Relaxed structures from a DFT study of an adlayer of CH2CHCH2 on Si-terminated PtSi(011) (axes b < a < c)

They can include metastable forms and reference structures, such as a clean host or a free molecule. Learned potentials proposed many of the starting structures, and made any amorphous part.

A slab (C12H20Pt48Si48), relaxed in rev-vdW-DF2 with the first 48 atoms held:
128
Lattice="13.2958 0 0 -5.9615 11.8844 0 0 0 27.5" pbc="T T F"
Si 6.135 1.099 6
Si 12.101 1.52 6
Si 1.321 4.07 6
Si 7.286 4.491 6
Si -3.494 7.041 6
Si 2.472 7.462 6
Si 4.988 10.012 6
Si -2.342 10.433 6
Pt 3.877 0.831 6.859
Pt 8.06 2.352 6.859
Pt -0.938 3.802 6.859
Pt 3.245 5.323 6.859
Pt 7.544 6.773 6.859
Pt -1.569 8.294 6.859
Pt 2.729 9.744 6.859
Pt 6.912 11.265 6.859
Pt 10.164 0.376 7.21
Pt 1.167 1.826 7.21
Pt 5.35 3.347 7.21
Pt 9.648 4.797 7.21
Pt 0.535 6.318 7.21
Pt 4.834 7.768 7.21
Pt -4.279 9.289 7.21
Pt 0.019 10.739 7.21
Si 7.906 0.108 8.069
Si 10.422 2.658 8.069
Si 3.091 3.079 8.069
Si 5.607 5.629 8.069
Si -1.723 6.051 8.069
Si 0.793 8.601 8.069
Si 6.758 9.022 8.069
Si -4.021 11.572 8.069
Si 4.608 0.151 9.099
Si 7.124 2.701 9.099
Si -0.206 3.122 9.099
Si 2.31 5.672 9.099
Si 8.275 6.093 9.099
Si -2.505 8.643 9.099
Si 3.461 9.065 9.099
Si 5.977 11.615 9.099
Pt 0.567 0.984 9.958
Pt 4.866 2.433 9.958
Pt 9.049 3.955 9.958
Pt 0.051 5.405 9.958
Pt 4.234 6.926 9.958
Pt 8.533 8.376 9.958
Pt -0.58 9.897 9.958
Pt 3.719 11.347 9.958
Pt 6.936 0.456 10.261
Pt 11.179 1.964 10.257
Pt 2.122 3.427 10.261
Pt 6.365 4.935 10.257
Pt -2.692 6.398 10.261
Pt 1.551 7.906 10.257
Pt 5.789 9.37 10.261
Pt -3.264 10.877 10.257
Si 2.873 1.282 11.099
Si 8.924 1.651 11.088
Si -1.941 4.253 11.099
Si 4.11 4.623 11.087
Si 6.54 7.225 11.099
Si -0.704 7.593 11.087
Si 1.726 10.196 11.099
Si 7.777 10.565 11.088
Si -0.432 1.16 12.295
Si 5.54 1.601 12.271
Si 8.049 4.131 12.295
Si 0.725 4.572 12.271
Si 3.235 7.103 12.295
Si 9.206 7.543 12.271
Si -1.58 10.073 12.294
Si 4.393 10.514 12.272
Pt 10.536 0.962 12.998
Pt 1.547 2.34 13.021
Pt 5.722 3.933 12.997
Pt 10.028 5.311 13.02
Pt 0.907 6.904 12.998
Pt 5.214 8.283 13.021
Pt -3.906 9.875 12.996
Pt 0.399 11.254 13.02
Pt 3.626 0.404 13.218
Pt 7.8 1.833 13.214
Pt -1.189 3.375 13.219
Pt 2.986 4.805 13.214
Pt 7.292 6.346 13.218
Pt -1.829 7.775 13.212
Pt 2.478 9.317 13.219
Pt 6.654 10.747 13.216
Si 1.351 0.108 14.084
Si 3.862 2.7 14.098
Si 9.831 3.079 14.084
Si -0.952 5.671 14.098
Si 5.016 6.05 14.084
Si 7.531 8.641 14.098
Si 0.201 9.022 14.084
Si 2.715 11.613 14.098
C 8.009 1.752 15.527
C 3.195 4.723 15.527
C -1.623 7.695 15.525
C 6.869 10.664 15.531
H 6.97 1.943 15.817
C 8.97 2.904 15.785
H 2.156 4.912 15.818
C 4.155 5.876 15.785
H -2.663 7.883 15.814
C -0.665 8.85 15.783
H 5.83 10.854 15.822
C -5.466 11.815 15.787
C 8.5 0.356 15.89
C 3.688 3.328 15.89
C -1.129 6.301 15.89
C 7.361 9.267 15.891
H -0.055 0.869 15.965
H 8.418 3.843 15.959
H 3.603 6.815 15.958
H -1.219 9.788 15.951
H 2.918 2.74 16.414
H -1.899 5.713 16.414
H 6.591 8.68 16.416
H 1.766 11.654 16.413
H 9.428 0.348 16.481
H 4.618 3.32 16.479
H -0.199 6.295 16.48
H 8.292 9.258 16.478
H 9.662 2.728 16.627
H 4.847 5.701 16.627
H 0.023 8.678 16.628
H -4.771 11.638 16.626

A slab (C12H20Pt48Si48), relaxed in rev-vdW-DF2 with the first 48 atoms held:
128
Lattice="13.2958 0 0 -5.9615 11.8844 0 0 0 27.5" pbc="T T F"
Si 6.135 1.099 6
Si 12.101 1.52 6
Si 1.321 4.07 6
Si 7.286 4.491 6
Si -3.494 7.041 6
Si 2.472 7.462 6
Si 4.988 10.012 6
Si -2.342 10.433 6
Pt 3.877 0.831 6.859
Pt 8.06 2.352 6.859
Pt -0.938 3.802 6.859
Pt 3.245 5.323 6.859
Pt 7.544 6.773 6.859
Pt -1.569 8.294 6.859
Pt 2.729 9.744 6.859
Pt 6.912 11.265 6.859
Pt 10.164 0.376 7.21
Pt 1.167 1.826 7.21
Pt 5.35 3.347 7.21
Pt 9.648 4.797 7.21
Pt 0.535 6.318 7.21
Pt 4.834 7.768 7.21
Pt -4.279 9.289 7.21
Pt 0.019 10.739 7.21
Si 7.906 0.108 8.069
Si 10.422 2.658 8.069
Si 3.091 3.079 8.069
Si 5.607 5.629 8.069
Si -1.723 6.051 8.069
Si 0.793 8.601 8.069
Si 6.758 9.022 8.069
Si -4.021 11.572 8.069
Si 4.608 0.151 9.099
Si 7.124 2.701 9.099
Si -0.206 3.122 9.099
Si 2.31 5.672 9.099
Si 8.275 6.093 9.099
Si -2.505 8.643 9.099
Si 3.461 9.065 9.099
Si 5.977 11.615 9.099
Pt 0.567 0.984 9.958
Pt 4.866 2.433 9.958
Pt 9.049 3.955 9.958
Pt 0.051 5.405 9.958
Pt 4.234 6.926 9.958
Pt 8.533 8.376 9.958
Pt -0.58 9.897 9.958
Pt 3.719 11.347 9.958
Pt -3.249 10.875 10.242
Pt 6.933 0.46 10.26
Pt 11.174 1.967 10.266
Pt 2.122 3.421 10.269
Pt 6.367 4.938 10.268
Pt -2.695 6.401 10.26
Pt 1.548 7.909 10.256
Pt 5.797 9.365 10.272
Si 7.795 10.558 11.044
Si 2.868 1.283 11.105
Si 8.916 1.656 11.087
Si -1.947 4.259 11.1
Si 4.108 4.628 11.095
Si 6.534 7.228 11.129
Si -0.707 7.593 11.089
Si 1.72 10.198 11.096
Si -0.452 1.192 12.278
Si 5.514 1.602 12.284
Si 8.03 4.152 12.298
Si 0.73 4.571 12.276
Si 3.257 7.12 12.299
Si 9.189 7.547 12.295
Si -1.586 10.076 12.303
Si 4.371 10.525 12.261
Pt 10.52 0.967 13.016
Pt 5.711 3.944 13.012
Pt 10.014 5.315 13.025
Pt 0.921 6.902 12.996
Pt -3.916 9.877 12.952
Pt 0.394 11.255 13.019
Pt 1.517 2.352 13.058
Pt 5.206 8.315 13.08
Pt 6.652 10.78 13.108
Pt 3.581 0.4 13.217
Pt 7.785 1.841 13.208
Pt -1.205 3.386 13.22
Pt 2.99 4.819 13.228
Pt -1.826 7.767 13.216
Pt 2.473 9.327 13.217
Pt 7.285 6.371 13.259
Si 1.282 0.058 14.098
Si 3.836 2.696 14.1
Si 9.812 3.085 14.087
Si -0.942 5.673 14.095
Si 5.015 6.061 14.117
Si 7.489 8.716 14.115
Si 0.198 9.02 14.077
Si 2.702 11.623 14.107
C 7.976 1.765 15.522
C 3.188 4.721 15.537
C -1.603 7.683 15.53
H 6.937 1.959 15.809
C 8.938 2.916 15.782
H 2.149 4.899 15.835
C 4.139 5.879 15.809
H -2.641 7.857 15.832
C -0.648 8.841 15.784
C 8.463 0.368 15.894
C 3.691 3.325 15.895
H 8.387 3.856 15.949
C -1.1 6.29 15.891
H 3.58 6.813 15.98
H -1.199 9.781 15.959
C 7.785 9.076 16.093
C -4.931 11.562 16.067
H -3.515 9.928 16.185
C -4.581 10.171 16.185
H 7.332 11.823 16.331
H 2.932 2.744 16.444
H -1.861 5.699 16.425
H 1.722 11.667 16.407
H 1.759 0.361 16.527
H 9.384 0.36 16.494
H 4.633 3.323 16.464
H -0.162 6.288 16.467
H 8.17 8.127 16.489
H 6.771 9.285 16.461
H 9.624 2.742 16.629
H 0.047 8.673 16.625
H 4.823 5.705 16.658

A slab (C12H20Pt48Si48), relaxed in rev-vdW-DF2 with the first 48 atoms held:
128
Lattice="13.2958 0 0 -5.9615 11.8844 0 0 0 27.5" pbc="T T F"
Si 6.135 1.099 6
Si 12.101 1.52 6
Si 1.321 4.07 6
Si 7.286 4.491 6
Si -3.494 7.041 6
Si 2.472 7.462 6
Si 4.988 10.012 6
Si -2.342 10.433 6
Pt 3.877 0.831 6.859
Pt 8.06 2.352 6.859
Pt -0.938 3.802 6.859
Pt 3.245 5.323 6.859
Pt 7.544 6.773 6.859
Pt -1.569 8.294 6.859
Pt 2.729 9.744 6.859
Pt 6.912 11.265 6.859
Pt 10.164 0.376 7.21
Pt 1.167 1.826 7.21
Pt 5.35 3.347 7.21
Pt 9.648 4.797 7.21
Pt 0.535 6.318 7.21
Pt 4.834 7.768 7.21
Pt -4.279 9.289 7.21
Pt 0.019 10.739 7.21
Si 7.906 0.108 8.069
Si 10.422 2.658 8.069
Si 3.091 3.079 8.069
Si 5.607 5.629 8.069
Si -1.723 6.051 8.069
Si 0.793 8.601 8.069
Si 6.758 9.022 8.069
Si -4.021 11.572 8.069
Si 4.608 0.151 9.099
Si 7.124 2.701 9.099
Si -0.206 3.122 9.099
Si 2.31 5.672 9.099
Si 8.275 6.093 9.099
Si -2.505 8.643 9.099
Si 3.461 9.065 9.099
Si 5.977 11.615 9.099
Pt 0.567 0.984 9.958
Pt 4.866 2.433 9.958
Pt 9.049 3.955 9.958
Pt 0.051 5.405 9.958
Pt 4.234 6.926 9.958
Pt 8.533 8.376 9.958
Pt -0.58 9.897 9.958
Pt 3.719 11.347 9.958
Pt 6.936 0.456 10.261
Pt 11.179 1.964 10.257
Pt 2.122 3.427 10.261
Pt 6.365 4.935 10.257
Pt -2.693 6.398 10.261
Pt 1.551 7.906 10.257
Pt 5.789 9.37 10.261
Pt -3.264 10.877 10.257
Si 2.873 1.282 11.099
Si 8.924 1.651 11.087
Si -1.941 4.253 11.099
Si 4.11 4.622 11.087
Si 6.54 7.224 11.099
Si -0.705 7.593 11.087
Si 1.726 10.195 11.099
Si 7.777 10.564 11.087
Si -0.433 1.159 12.295
Si 5.539 1.6 12.271
Si 8.049 4.13 12.295
Si 0.724 4.572 12.271
Si 3.234 7.101 12.295
Si 9.207 7.543 12.271
Si -1.58 10.073 12.295
Si 4.392 10.514 12.271
Pt 10.536 0.961 12.997
Pt 1.546 2.339 13.021
Pt 5.722 3.932 12.997
Pt 10.028 5.311 13.021
Pt 0.907 6.903 12.997
Pt 5.213 8.281 13.021
Pt -3.907 9.874 12.997
Pt 0.399 11.253 13.021
Pt 3.625 0.403 13.218
Pt 7.8 1.832 13.213
Pt -1.19 3.374 13.218
Pt 2.985 4.803 13.213
Pt 7.292 6.345 13.218
Pt -1.829 7.775 13.214
Pt 2.478 9.316 13.218
Pt 6.652 10.745 13.213
Si 1.349 0.107 14.084
Si 3.862 2.699 14.098
Si 9.83 3.078 14.085
Si -0.952 5.67 14.098
Si 5.016 6.049 14.084
Si 7.53 8.641 14.098
Si 0.202 9.021 14.085
Si 2.715 11.612 14.098
C 8.008 1.749 15.527
C 3.194 4.721 15.527
C -1.618 7.692 15.528
C 6.862 10.663 15.528
H 6.969 1.938 15.817
C 8.967 2.903 15.785
H 2.155 4.91 15.817
C 4.153 5.874 15.784
H -2.657 7.882 15.819
C -0.658 8.844 15.786
H 5.823 10.851 15.818
C -5.475 11.816 15.784
C 8.502 0.354 15.89
C 3.688 3.326 15.89
C -1.126 6.297 15.891
C 7.356 9.268 15.89
H -0.067 0.87 15.957
H 8.415 3.841 15.957
H 3.6 6.813 15.956
H -1.209 9.783 15.962
H 2.917 2.739 16.414
H -1.896 5.709 16.415
H 6.586 8.68 16.415
H 1.769 11.651 16.413
H 9.431 0.346 16.48
H 4.618 3.319 16.479
H -0.195 6.289 16.479
H 8.286 9.261 16.478
H 9.658 2.729 16.628
H 4.844 5.701 16.627
H 0.036 8.668 16.627
H -4.784 11.643 16.627

A slab (C15H25Pt48Si48), relaxed in rev-vdW-DF2 with the first 48 atoms held:
136
Lattice="13.2958 0 0 -5.9615 11.8844 0 0 0 27.5" pbc="T T F"
Si 6.135 1.099 6
Si 12.101 1.52 6
Si 1.321 4.07 6
Si 7.286 4.491 6
Si -3.494 7.041 6
Si 2.472 7.462 6
Si 4.988 10.012 6
Si -2.342 10.433 6
Pt 3.877 0.831 6.859
Pt 8.06 2.352 6.859
Pt -0.938 3.802 6.859
Pt 3.245 5.323 6.859
Pt 7.544 6.773 6.859
Pt -1.569 8.294 6.859
Pt 2.729 9.744 6.859
Pt 6.912 11.265 6.859
Pt 10.164 0.376 7.21
Pt 1.167 1.826 7.21
Pt 5.35 3.347 7.21
Pt 9.648 4.797 7.21
Pt 0.535 6.318 7.21
Pt 4.834 7.768 7.21
Pt -4.279 9.289 7.21
Pt 0.019 10.739 7.21
Si 7.906 0.108 8.069
Si 10.422 2.658 8.069
Si 3.091 3.079 8.069
Si 5.607 5.629 8.069
Si -1.723 6.051 8.069
Si 0.793 8.601 8.069
Si 6.758 9.022 8.069
Si -4.021 11.572 8.069
Si 4.608 0.151 9.099
Si 7.124 2.701 9.099
Si -0.206 3.122 9.099
Si 2.31 5.672 9.099
Si 8.275 6.093 9.099
Si -2.505 8.643 9.099
Si 3.461 9.065 9.099
Si 5.977 11.615 9.099
Pt 0.567 0.984 9.958
Pt 4.866 2.433 9.958
Pt 9.049 3.955 9.958
Pt 0.051 5.405 9.958
Pt 4.234 6.926 9.958
Pt 8.533 8.376 9.958
Pt -0.58 9.897 9.958
Pt 3.719 11.347 9.958
Pt 2.122 3.432 10.249
Pt 1.565 7.903 10.236
Pt 6.933 0.452 10.269
Pt 11.18 1.964 10.269
Pt 6.362 4.94 10.259
Pt -2.685 6.397 10.272
Pt 5.786 9.384 10.27
Pt -3.269 10.87 10.273
Si -0.691 7.591 11.047
Si 2.867 1.286 11.092
Si 8.923 1.653 11.092
Si -1.95 4.259 11.127
Si 4.106 4.626 11.087
Si 6.516 7.242 11.08
Si 1.717 10.196 11.098
Si 7.785 10.554 11.086
Si -0.45 1.193 12.299
Si 5.526 1.588 12.282
Si 8.066 4.136 12.287
Si 0.711 4.589 12.295
Si 3.249 7.125 12.307
Si 9.158 7.568 12.286
Si -1.629 10.107 12.287
Si 4.376 10.522 12.283
Pt 0.905 6.918 12.94
Pt 10.528 0.969 13.031
Pt 1.54 2.369 12.992
Pt 5.722 3.914 12.989
Pt 0.361 11.256 13.048
Pt 10.01 5.345 13.082
Pt -1.845 7.813 13.109
Pt 5.215 8.319 13.076
Pt -3.953 9.876 13.079
Pt 3.575 0.401 13.214
Pt 7.799 1.841 13.221
Pt 2.999 4.818 13.217
Pt 7.257 6.329 13.15
Pt 2.437 9.324 13.209
Pt 6.663 10.78 13.17
Pt -1.202 3.408 13.254
Si 1.288 0.154 14.116
Si 3.849 2.696 14.087
Si 9.816 3.09 14.11
Si -0.99 5.756 14.099
Si 5.01 6.052 14.082
Si 7.458 8.635 14.134
Si 0.128 8.972 14.085
Si 2.688 11.612 14.104
C 7.983 1.751 15.531
C 3.23 4.713 15.538
H 6.946 1.94 15.827
C 8.944 2.901 15.804
H 2.192 4.884 15.842
C 4.188 5.865 15.802
C 8.474 0.352 15.895
C 3.735 3.317 15.884
C 0.96 0.363 15.998
H 12.085 0.71 16.004
H 8.391 3.838 15.987
H 3.645 6.805 15.993
C 7.585 8.352 16.029
C -0.672 6.101 16.069
H 9.164 6.823 16.122
C -0.1 8.591 16.053
H 1.32 6.959 16.161
C 0.254 7.2 16.162
H 6.754 7.65 16.229
C -0.26 1.142 16.34
H -1.133 8.852 16.317
H 1.868 0.815 16.431
H 4.692 3.312 16.427
H -0.275 5.149 16.448
H -5.07 11.212 16.374
H 1.737 11.657 16.422
H 9.402 0.342 16.487
H 2.992 2.739 16.455
H -1.682 6.3 16.451
C 8.869 7.794 16.539
H 0.635 9.273 16.505
H 7.334 9.302 16.529
H 4.889 5.682 16.635
H 9.629 2.717 16.651
C -0.272 2.324 16.967
H -1.206 2.851 17.169
H 0.651 2.802 17.307
C -3.643 8.392 17.444
H -2.723 7.927 17.802
H -3.903 9.361 17.876

A slab (C15H25Pt48Si48), relaxed in rev-vdW-DF2 with the first 48 atoms held:
136
Lattice="13.2958 0 0 -5.9615 11.8844 0 0 0 27.5" pbc="T T F"
Si 6.135 1.099 6
Si 12.101 1.52 6
Si 1.321 4.07 6
Si 7.286 4.491 6
Si -3.494 7.041 6
Si 2.472 7.462 6
Si 4.988 10.012 6
Si -2.342 10.433 6
Pt 3.877 0.831 6.859
Pt 8.06 2.352 6.859
Pt -0.938 3.802 6.859
Pt 3.245 5.323 6.859
Pt 7.544 6.773 6.859
Pt -1.569 8.294 6.859
Pt 2.729 9.744 6.859
Pt 6.912 11.265 6.859
Pt 10.164 0.376 7.21
Pt 1.167 1.826 7.21
Pt 5.35 3.347 7.21
Pt 9.648 4.797 7.21
Pt 0.535 6.318 7.21
Pt 4.834 7.768 7.21
Pt -4.279 9.289 7.21
Pt 0.019 10.739 7.21
Si 7.906 0.108 8.069
Si 10.422 2.658 8.069
Si 3.091 3.079 8.069
Si 5.607 5.629 8.069
Si -1.723 6.051 8.069
Si 0.793 8.601 8.069
Si 6.758 9.022 8.069
Si -4.021 11.572 8.069
Si 4.608 0.151 9.099
Si 7.124 2.701 9.099
Si -0.206 3.122 9.099
Si 2.31 5.672 9.099
Si 8.275 6.093 9.099
Si -2.505 8.643 9.099
Si 3.461 9.065 9.099
Si 5.977 11.615 9.099
Pt 0.567 0.984 9.958
Pt 4.866 2.433 9.958
Pt 9.049 3.955 9.958
Pt 0.051 5.405 9.958
Pt 4.234 6.926 9.958
Pt 8.533 8.376 9.958
Pt -0.58 9.897 9.958
Pt 3.719 11.347 9.958
Pt -2.689 6.403 10.247
Pt 6.937 0.464 10.275
Pt 11.18 1.955 10.262
Pt 2.119 3.429 10.259
Pt 6.363 4.932 10.255
Pt 1.552 7.907 10.257
Pt 5.79 9.373 10.262
Pt -3.265 10.877 10.253
Si 2.869 1.283 11.094
Si 8.94 1.637 11.084
Si -1.939 4.251 11.089
Si 4.108 4.62 11.084
Si 6.536 7.226 11.099
Si -0.705 7.598 11.083
Si 1.708 10.208 11.085
Si 7.773 10.569 11.095
Si -0.455 1.159 12.306
Si 5.549 1.602 12.268
Si 8.049 4.144 12.291
Si 0.71 4.559 12.278
Si 3.229 7.094 12.287
Si 9.208 7.559 12.268
Si -1.557 10.093 12.3
Si 4.366 10.529 12.296
Pt 1.539 2.332 13.016
Pt 5.725 3.928 13.007
Pt 10.035 5.337 12.973
Pt 0.895 6.889 12.991
Pt 5.203 8.287 13.023
Pt -3.9 9.887 12.991
Pt 10.513 0.964 13.05
Pt 0.408 11.285 13.092
Pt 3.628 0.412 13.211
Pt 7.825 1.857 13.172
Pt -1.222 3.361 13.21
Pt 2.982 4.796 13.209
Pt 7.286 6.353 13.214
Pt -1.82 7.793 13.209
Pt 2.443 9.296 13.16
Pt 6.64 10.751 13.226
Si 1.345 0.108 14.081
Si 3.866 2.699 14.098
Si 9.784 3.125 14.106
Si -0.973 5.661 14.082
Si 5.002 6.049 14.074
Si 7.533 8.65 14.085
Si 0.192 9.021 14.094
Si 2.671 11.611 14.126
C 3.187 4.714 15.525
C -1.617 7.677 15.527
C 6.887 10.653 15.54
H 2.15 4.908 15.818
C 4.152 5.862 15.781
H -2.659 7.849 15.817
C -0.671 8.835 15.798
H 5.854 10.838 15.848
C -5.449 11.806 15.793
C 3.677 3.317 15.89
C -1.101 6.287 15.877
C 7.385 9.255 15.886
H -0.041 0.857 15.982
C 9.438 3.374 15.98
H 3.604 6.801 15.966
H -1.232 9.769 15.966
C 2.946 11.357 16.016
H 7.264 3.664 16.059
H 3.269 10.306 16.131
C 8.215 4.168 16.272
H 9.734 0.12 16.352
H 9.355 2.354 16.389
H 2.901 2.728 16.403
H 10.343 3.841 16.402
H -0.142 6.295 16.419
H 6.621 8.664 16.417
H 4.602 3.304 16.486
H -1.835 5.704 16.453
H 8.323 9.241 16.462
H 0.817 11.031 16.477
H 4.847 5.679 16.62
H 0.014 8.663 16.646
H -4.744 11.628 16.623
C 8.2 5.436 16.7
C 1.689 11.623 16.775
H 7.262 5.97 16.867
H 9.121 5.989 16.902
C 7.497 0.65 17.742
H 8.325 1.274 18.087
H 6.534 0.796 18.233

A slab (C15H25Pt48Si48), relaxed in rev-vdW-DF2 with the first 48 atoms held:
136
Lattice="13.2958 0 0 -5.9615 11.8844 0 0 0 27.5" pbc="T T F"
Si 6.135 1.099 6
Si 12.101 1.52 6
Si 1.321 4.07 6
Si 7.286 4.491 6
Si -3.494 7.041 6
Si 2.472 7.462 6
Si 4.988 10.012 6
Si -2.342 10.433 6
Pt 3.877 0.831 6.859
Pt 8.06 2.352 6.859
Pt -0.938 3.802 6.859
Pt 3.245 5.323 6.859
Pt 7.544 6.773 6.859
Pt -1.569 8.294 6.859
Pt 2.729 9.744 6.859
Pt 6.912 11.265 6.859
Pt 10.164 0.376 7.21
Pt 1.167 1.826 7.21
Pt 5.35 3.347 7.21
Pt 9.648 4.797 7.21
Pt 0.535 6.318 7.21
Pt 4.834 7.768 7.21
Pt -4.279 9.289 7.21
Pt 0.019 10.739 7.21
Si 7.906 0.108 8.069
Si 10.422 2.658 8.069
Si 3.091 3.079 8.069
Si 5.607 5.629 8.069
Si -1.723 6.051 8.069
Si 0.793 8.601 8.069
Si 6.758 9.022 8.069
Si -4.021 11.572 8.069
Si 4.608 0.151 9.099
Si 7.124 2.701 9.099
Si -0.206 3.122 9.099
Si 2.31 5.672 9.099
Si 8.275 6.093 9.099
Si -2.505 8.643 9.099
Si 3.461 9.065 9.099
Si 5.977 11.615 9.099
Pt 0.567 0.984 9.958
Pt 4.866 2.433 9.958
Pt 9.049 3.955 9.958
Pt 0.051 5.405 9.958
Pt 4.234 6.926 9.958
Pt 8.533 8.376 9.958
Pt -0.58 9.897 9.958
Pt 3.719 11.347 9.958
Pt 11.194 1.96 10.236
Pt 5.79 9.375 10.248
Pt 6.944 0.456 10.27
Pt 2.119 3.441 10.273
Pt 6.359 4.929 10.274
Pt -2.696 6.394 10.269
Pt 1.551 7.906 10.269
Pt -3.267 10.882 10.257
Si 8.939 1.649 11.049
Si 2.848 1.3 11.079
Si -1.95 4.254 11.099
Si 4.118 4.612 11.089
Si 6.534 7.228 11.092
Si -0.705 7.594 11.09
Si 1.717 10.201 11.127
Si 7.772 10.569 11.088
Si -0.417 1.184 12.309
Si 5.491 1.625 12.286
Si 8 4.164 12.286
Si 0.71 4.578 12.283
Si 3.218 7.135 12.298
Si 9.191 7.529 12.282
Si -1.563 10.077 12.287
Si 4.379 10.535 12.296
Pt 10.535 0.978 12.942
Pt 9.987 5.313 13.048
Pt 0.901 6.91 13.029
Pt 5.208 8.315 12.989
Pt -3.907 9.855 12.987
Pt 3.587 0.385 13.145
Pt 7.784 1.87 13.112
Pt 1.548 2.377 13.084
Pt 5.678 3.934 13.081
Pt 0.385 11.285 13.074
Pt -1.232 3.383 13.21
Pt 2.997 4.837 13.175
Pt 7.241 6.343 13.215
Pt -1.83 7.779 13.216
Pt 6.668 10.763 13.22
Pt 2.467 9.35 13.255
Si 1.345 0.109 14.085
Si 3.793 2.688 14.131
Si 9.754 3.03 14.091
Si -0.978 5.669 14.102
Si 4.953 6.102 14.117
Si 7.516 8.638 14.086
Si 0.187 9.03 14.106
Si 2.676 11.698 14.102
C -1.648 7.688 15.526
C 6.905 10.654 15.543
H -2.688 7.874 15.819
C -0.694 8.843 15.794
C -5.431 11.804 15.807
C -1.154 6.292 15.894
C 7.41 9.258 15.885
H 5.868 10.825 15.85
H -0.009 0.861 16.005
C 4.005 2.429 16.019
C 4.625 6.351 15.995
H 2.452 6.686 15.992
H -1.248 9.78 15.96
C 8.973 0.152 16.069
H 10.969 1.01 16.133
H 6.139 1.906 16.111
C 9.544 2.64 16.062
C 9.903 1.249 16.155
C 3.399 7.127 16.326
C 5.145 1.56 16.423
H 3.045 2.026 16.387
H 8.518 2.896 16.356
H 4.121 3.443 16.44
H 4.564 5.329 16.407
H -1.927 5.711 16.422
H 5.529 6.821 16.414
H 8.372 9.252 16.42
H 3.411 11.083 16.44
H 7.97 0.354 16.47
H 10.282 3.32 16.512
H -0.225 6.286 16.485
H 6.672 8.681 16.462
H -0.015 8.67 16.648
H -4.725 11.616 16.635
C 3.38 8.311 16.947
C 5.03 0.409 17.093
H 2.442 8.833 17.145
H 4.3 8.796 17.286
H 4.054 0.028 17.408
H -0.061 11.687 17.352

A slab (C15H25Pt48Si48), relaxed in rev-vdW-DF2 with the first 48 atoms held:
136
Lattice="13.2958 0 0 -5.9615 11.8844 0 0 0 27.5" pbc="T T F"
Si 6.135 1.099 6
Si 12.101 1.52 6
Si 1.321 4.07 6
Si 7.286 4.491 6
Si -3.494 7.041 6
Si 2.472 7.462 6
Si 4.988 10.012 6
Si -2.342 10.433 6
Pt 3.877 0.831 6.859
Pt 8.06 2.352 6.859
Pt -0.938 3.802 6.859
Pt 3.245 5.323 6.859
Pt 7.544 6.773 6.859
Pt -1.569 8.294 6.859
Pt 2.729 9.744 6.859
Pt 6.912 11.265 6.859
Pt 10.164 0.376 7.21
Pt 1.167 1.826 7.21
Pt 5.35 3.347 7.21
Pt 9.648 4.797 7.21
Pt 0.535 6.318 7.21
Pt 4.834 7.768 7.21
Pt -4.279 9.289 7.21
Pt 0.019 10.739 7.21
Si 7.906 0.108 8.069
Si 10.422 2.658 8.069
Si 3.091 3.079 8.069
Si 5.607 5.629 8.069
Si -1.723 6.051 8.069
Si 0.793 8.601 8.069
Si 6.758 9.022 8.069
Si -4.021 11.572 8.069
Si 4.608 0.151 9.099
Si 7.124 2.701 9.099
Si -0.206 3.122 9.099
Si 2.31 5.672 9.099
Si 8.275 6.093 9.099
Si -2.505 8.643 9.099
Si 3.461 9.065 9.099
Si 5.977 11.615 9.099
Pt 0.567 0.984 9.958
Pt 4.866 2.433 9.958
Pt 9.049 3.955 9.958
Pt 0.051 5.405 9.958
Pt 4.234 6.926 9.958
Pt 8.533 8.376 9.958
Pt -0.58 9.897 9.958
Pt 3.719 11.347 9.958
Pt 2.126 3.432 10.247
Pt 6.933 0.458 10.258
Pt 11.177 1.961 10.255
Pt 6.367 4.936 10.259
Pt -2.692 6.402 10.262
Pt 1.548 7.907 10.25
Pt 5.791 9.376 10.278
Pt -3.263 10.868 10.26
Si 2.876 1.279 11.086
Si 8.922 1.65 11.082
Si -1.947 4.256 11.1
Si 4.112 4.627 11.082
Si 6.524 7.236 11.091
Si -0.711 7.599 11.097
Si 1.721 10.197 11.091
Si 7.794 10.549 11.085
Si -0.436 1.172 12.289
Si 5.523 1.592 12.277
Si 8.044 4.127 12.289
Si 0.725 4.585 12.263
Si 3.263 7.118 12.3
Si 9.184 7.56 12.303
Si -1.604 10.071 12.309
Si 4.401 10.514 12.266
Pt 10.536 0.957 13.006
Pt 1.551 2.362 12.967
Pt 5.709 3.923 12.996
Pt 10.02 5.318 13.028
Pt 0.917 6.915 12.982
Pt -3.933 9.883 13.049
Pt 0.392 11.245 13.013
Pt 5.221 8.313 13.107
Pt 3.594 0.391 13.209
Pt 7.794 1.826 13.204
Pt -1.196 3.38 13.213
Pt 2.99 4.817 13.202
Pt 7.261 6.328 13.168
Pt -1.837 7.78 13.235
Pt 2.482 9.325 13.206
Pt 6.673 10.774 13.172
Si 1.303 0.156 14.107
Si 3.839 2.69 14.08
Si 9.814 3.077 14.073
Si -0.941 5.675 14.08
Si 5.007 6.047 14.107
Si 7.479 8.638 14.127
Si 0.204 9.021 14.077
Si 2.715 11.613 14.094
C 7.99 1.743 15.517
C 3.167 4.701 15.512
C -1.555 7.667 15.55
H 6.952 1.937 15.808
C 8.953 2.893 15.774
H 2.122 4.861 15.799
C 4.103 5.861 15.791
C -0.601 8.825 15.799
C 8.48 0.347 15.885
C 3.699 3.318 15.871
H 8.4 3.832 15.943
C -1.054 6.269 15.885
H 3.543 6.798 15.945
H -2.585 7.845 15.871
C 0.981 0.444 15.983
C 7.816 8.516 16.016
H -1.158 9.755 16.003
H 12.092 0.667 16.095
H 8.908 8.456 16.15
C -0.264 1.203 16.275
H 1.874 0.965 16.363
H 4.659 3.343 16.411
H -1.808 5.679 16.431
H -0.104 6.253 16.442
H 7.48 9.489 16.412
H -4.999 11.326 16.442
H 1.74 11.642 16.395
H 9.401 0.337 16.488
H 2.975 2.732 16.455
H 9.638 2.719 16.622
H 0.116 8.645 16.619
C -0.314 2.486 16.658
H 4.772 5.687 16.65
C 7.117 7.403 16.708
H -1.265 2.994 16.826
H 0.593 3.074 16.82
H 6.037 7.531 16.84
H 8.775 6.117 17.03
C 7.7 6.281 17.144
H 7.128 5.489 17.631
